Relaxed structures: R-3m B6As(10-11) on F-43m SiC(110)

1 cell of B6As(10-11) on 2 of SiC(110), with [1-10-1] along [1-1-2]; the film is strained by +0.4% and +0.3% in the plane and −0.1% along its normal. The learned potential PET-MAD placed the film on the substrate, for up to three pairs of terminations. DFT then relaxed up to 6 Å on each side of the interface, with the rest of the substrate held and the rest of the film rigid, and the same atoms of each slab alone.

The interface (8 As, 48 B, 24 C and 24 Si atoms), relaxed in r2SCAN+rVV10:
104
Lattice="3.0762 4.3503 0 -3.0762 4.3503 0 0 0 50.4" pbc="T T F"
C -0.002 1.129 6.83
C -0.002 5.479 6.83
Si -1.542 6.303 7.067
Si 1.534 6.303 7.067
Si -0.001 0.003 8.299
C -1.54 3.291 8.337
C 1.536 3.291 8.337
Si -0.001 4.353 8.299
C -0.002 1.085 9.881
Si 1.537 2.173 9.907
C -0.002 5.435 9.881
Si 1.537 6.523 9.907
Si -0.001 0.003 11.422
C -1.54 3.267 11.426
C 1.536 3.267 11.426
Si -0.001 4.353 11.422
C 0 1.088 12.96
Si -1.538 2.175 12.96
Si 1.538 2.175 12.96
C 0 5.438 12.96
Si 0 0 14.499
C -1.538 3.263 14.499
C 1.538 3.263 14.499
Si 0 4.35 14.499
C 0 1.088 16.037
Si -1.538 2.175 16.037
Si 1.538 2.175 16.037
C 0 5.438 16.037
Si 0 0 17.575
C -1.538 3.263 17.575
C 1.538 3.263 17.575
Si 0 4.35 17.575
C 0 1.09 19.102
Si -1.538 2.18 19.13
C 0.002 5.436 19.122
Si -1.537 6.521 19.099
C 1.539 3.257 20.622
Si 3.067 4.347 20.627
C -1.539 3.272 20.688
Si 0.007 4.351 20.673
C -0.026 1.097 22.145
Si -1.527 6.502 22.129
C 0.007 5.439 22.218
Si -1.547 2.196 22.263
C 1.528 3.229 23.639
Si -3.007 4.35 23.64
C -1.541 3.303 23.838
Si 0.099 4.388 23.81
As 0.977 1.869 25.014
B 1.058 7.141 25.373
B 0.855 5.343 25.509
B -0.737 1.93 26.076
B -0.425 6.292 26.082
B -0.003 7.83 26.847
B -1.171 3.466 26.876
B 1.883 4.783 26.946
B 0.005 4.795 26.988
B -0.75 1.959 27.789
B -0.435 6.331 27.794
B 0.942 7.261 28.252
B 0.95 5.457 28.488
As 0.944 1.942 28.849
As -2.127 4.116 29.841
B 0.946 4.957 30.183
B 0.948 3.157 30.43
B -0.425 4.103 30.893
B 2.321 4.086 30.895
B -0.003 5.633 31.687
B 1.892 5.629 31.684
B -0.004 2.604 31.83
B -1.182 6.948 31.831
B -0.428 4.145 32.623
B 2.317 4.13 32.624
B 0.943 5.074 33.088
B 0.944 3.274 33.334
As -2.132 4.117 33.682
As 0.946 6.288 34.675
B 0.946 2.779 35.024
B -2.128 5.33 35.27
B -0.425 1.925 35.733
B -0.755 6.259 35.735
B -0.003 3.455 36.527
B 1.892 3.451 36.524
B -0.004 0.426 36.67
B -1.182 4.771 36.671
B -0.428 1.967 37.464
B -0.759 6.303 37.464
B 0.943 2.896 37.928
B -2.132 5.446 38.174
As 0.944 6.29 38.522
As 0.947 4.113 39.493
B -2.131 4.934 39.887
B -2.131 3.159 40.108
B -0.727 4.08 40.571
B 2.621 4.08 40.572
B -0.012 1.253 41.387
B -1.173 5.604 41.385
B -1.122 2.577 41.468
B -0.064 6.928 41.467
B -0.656 4.103 42.336
B 2.55 4.106 42.336
B -2.129 3.246 42.747
B -2.129 4.91 42.67
As 0.947 4.311 43.606

The strained slab of R-3m B6As(10-11) alone (8 As and 48 B atoms), relaxed in r2SCAN+rVV10:
56
Lattice="3.0762 4.3503 0 -3.0762 4.3503 0 0 0 32" pbc="T T F"
As 0.951 1.415 6.544
B -2.126 3.012 7.355
B 0.951 5.616 7.538
B -0.644 1.972 7.808
B -0.531 6.322 7.809
B -1.087 3.493 8.713
B -0.088 7.844 8.713
B 0.018 4.834 8.802
B 1.883 4.834 8.802
B -0.717 1.998 9.6
B -0.458 6.348 9.6
B 0.951 7.271 10.069
B 0.951 5.509 10.309
As 0.95 1.946 10.682
As -2.124 4.12 11.66
B 0.951 4.97 12.001
B 0.953 3.171 12.248
B -0.42 4.117 12.711
B 2.326 4.1 12.713
B 0.002 5.646 13.505
B 1.897 5.642 13.502
B 0.001 2.617 13.648
B -1.178 6.962 13.649
B 2.322 4.144 14.442
B -0.424 4.159 14.441
B 0.947 5.087 14.905
B 0.949 3.287 15.152
As -2.127 4.13 15.5
As 0.951 6.301 16.493
B 0.951 2.793 16.841
B -2.123 5.343 17.088
B -0.42 1.939 17.551
B -0.75 6.272 17.553
B 0.002 3.468 18.345
B 1.897 3.465 18.342
B 0.001 0.439 18.488
B -1.178 4.784 18.489
B -0.424 1.981 19.282
B -0.754 6.316 19.282
B 0.947 2.91 19.746
B -2.127 5.46 19.992
As 0.949 6.303 20.34
As 0.952 4.126 21.311
B -2.126 4.947 21.705
B -2.127 3.172 21.926
B -0.723 4.093 22.389
B 2.625 4.094 22.39
B -0.008 1.267 23.205
B -1.169 5.617 23.203
B -1.117 2.591 23.286
B -0.059 6.942 23.285
B -0.652 4.117 24.154
B 2.555 4.119 24.154
B -2.124 4.924 24.488
B -2.124 3.26 24.565
As 0.952 4.325 25.424
